Relaxed crystal structures

LiMgInO3 (Imm2), relaxed in HSE06:
{"group": "Imm2", "cell": {"a": 3.097, "b": 4.254, "c": 9.286}, "sites": [["Li", "2a", 0, 0, 0], ["Mg", "2a", 0, 0, 0.3487], ["In", "2a", 0, 0, 0.6737], ["O", "2b", 0, 0.5, 0.0081], ["O", "2b", 0, 0.5, 0.3395], ["O", "2b", 0, 0.5, 0.6944]]}

LiMgBO3 (P-1), relaxed in HSE06:
{"group": "P-1", "cell": {"a": 5.048, "b": 5.14, "c": 5.951, "alpha": 89.56, "beta": 117.31, "gamma": 119.59}, "sites": [["Li", "2i", 0.6162, 0.3827, 0.1836], ["Mg", "2i", 0.3516, 0.7576, 0.2564], ["B", "2i", 0.011, 0.0846, 0.2419], ["O", "2i", -0.0401, 0.3202, 0.1724], ["O", "2i", 0.3437, 0.1329, 0.3347], ["O", "2i", 0.7319, 0.7987, 0.206]]}

LiSrBO3 (C2/m), relaxed in HSE06:
{"group": "C2/m", "cell": {"a": 8.924, "b": 5.213, "c": 5.764, "beta": 99.85}, "sites": [["Li", "2a", 0, 0, 0], ["Li", "2c", 0, 0, 0.5], ["Sr", "4i", 0.1685, 0.5, 0.7392], ["B", "4i", 0.1656, 0.5, 0.2503], ["O", "8j", 0.097, 0.2733, 0.2955], ["O", "4i", 0.3015, 0.5, 0.1681]]}

LiGeBO3 (P-1), relaxed in HSE06:
{"group": "P-1", "cell": {"a": 4.774, "b": 4.755, "c": 7.868, "alpha": 83.48, "beta": 95.95, "gamma": 120.54}, "sites": [["Li", "2i", 0.0453, 0.7936, 0.104], ["Ge", "2i", 0.7458, 0.1135, 0.3166], ["B", "2i", 0.3815, 0.462, 0.1857], ["O", "2i", 0.4091, 0.7597, 0.199], ["O", "2i", 0.0718, 0.1981, 0.1553], ["O", "2i", 0.6515, 0.4301, 0.1963]]}

LiGeBO3 (P-3), relaxed in HSE06:
{"group": "P-3", "cell": {"a": 4.723, "c": 8.013}, "sites": [["Li", "2d", "1/3", "2/3", 0.9047], ["Ge", "2d", "1/3", "2/3", 0.3149], ["B", "2c", 0, 0, 0.1839], ["O", "6g", 0.0322, 0.3056, 0.1811]]}

LiBeAsO3 (P-1), relaxed in HSE06:
{"group": "P-1", "cell": {"a": 4.863, "b": 4.946, "c": 7.445, "alpha": 78.11, "beta": 85.58, "gamma": 119.06}, "sites": [["Li", "2i", 0.416, 0.7505, 0.1263], ["As", "2i", 0.7042, 0.3667, 0.2832], ["Be", "2i", 0.115, 0.1261, 0.115], ["O", "2i", 0.8253, 0.7593, 0.1268], ["O", "2i", 0.4433, 0.1356, 0.1515], ["O", "2i", 0.041, 0.344, 0.2135]]}

LiBeAsO3 (P21), relaxed in HSE06:
{"group": "P2_1", "cell": {"a": 4.848, "b": 4.543, "c": 6.387, "beta": 87.14}, "sites": [["Li", "2a", 0.6955, 0.022, 0.7776], ["Be", "2a", 0.8261, 0.5244, 0.0003], ["As", "2a", 0.6734, 1.0217, 0.2764], ["O", "2a", 0.8569, 0.8878, 0.0359], ["O", "2a", 0.6856, 0.3963, 0.213], ["O", "2a", 0.665, 0.4457, 0.7914]]}

LiBeAsO3 (P-1), relaxed in HSE06:
{"group": "P-1", "cell": {"a": 4.862, "b": 4.975, "c": 7.713, "alpha": 112.1, "beta": 75.74, "gamma": 119.64}, "sites": [["Li", "2i", 0.3343, 0.877, 0.1263], ["As", "2i", 0.662, 0.6503, 0.2832], ["Be", "2i", 0.011, 0.2413, 0.115], ["O", "2i", 0.9336, 0.8863, 0.1268], ["O", "2i", 0.692, 0.2873, 0.1514], ["O", "2i", 0.3025, 0.5578, 0.2136]]}

LiGeBO3 (P21), relaxed in HSE06:
{"group": "P2_1", "cell": {"a": 5.315, "b": 4.585, "c": 6.8, "beta": 83.28}, "sites": [["Li", "2a", 0.6558, 0.58, 0.0029], ["Ge", "2a", 0.8017, 0.0679, 0.2805], ["B", "2a", 0.8896, 0.1104, 0.8559], ["O", "2a", 0.8986, 0.4534, 0.2131], ["O", "2a", 0.876, 0.397, 0.7987], ["O", "2a", 0.7033, 0.0017, 0.9961]]}

LiBeGeO3 (P-1), relaxed in HSE06:
{"group": "P-1", "cell": {"a": 5.005, "b": 5.051, "c": 6.4, "alpha": 77.84, "beta": 110.09, "gamma": 119.6}, "sites": [["Li", "2i", 0.5341, 0.8048, 0.1538], ["Ge", "2i", 0.9385, 0.4771, 0.3008], ["Be", "2i", 0.2149, 0.1678, 0.1359], ["O", "2i", 0.9291, 0.8178, 0.1543], ["O", "2i", 0.5586, 0.1809, 0.184], ["O", "2i", 0.2265, 0.4306, 0.2402]]}

LiGaBO3 (P-1), relaxed in HSE06:
{"group": "P-1", "cell": {"a": 4.835, "b": 4.84, "c": 7.213, "alpha": 86.53, "beta": 78.21, "gamma": 120.23}, "sites": [["Li", "2i", 0.9565, 0.7649, 0.1213], ["Ga", "2i", 0.5401, 0.0456, 0.3262], ["B", "2i", 0.248, 0.4182, 0.2087], ["O", "2i", 0.2525, 0.7005, 0.2239], ["O", "2i", 0.9693, 0.1594, 0.1731], ["O", "2i", 0.5128, 0.3954, 0.2234]]}

GaO (P63/mmc), relaxed in HSE06:
{"group": "P6_3/mmc", "cell": {"a": 3.072, "c": 13.465}, "sites": [["Ga", "4f", "1/3", "2/3", 0.1573], ["O", "4f", "1/3", "2/3", 0.6055]]}
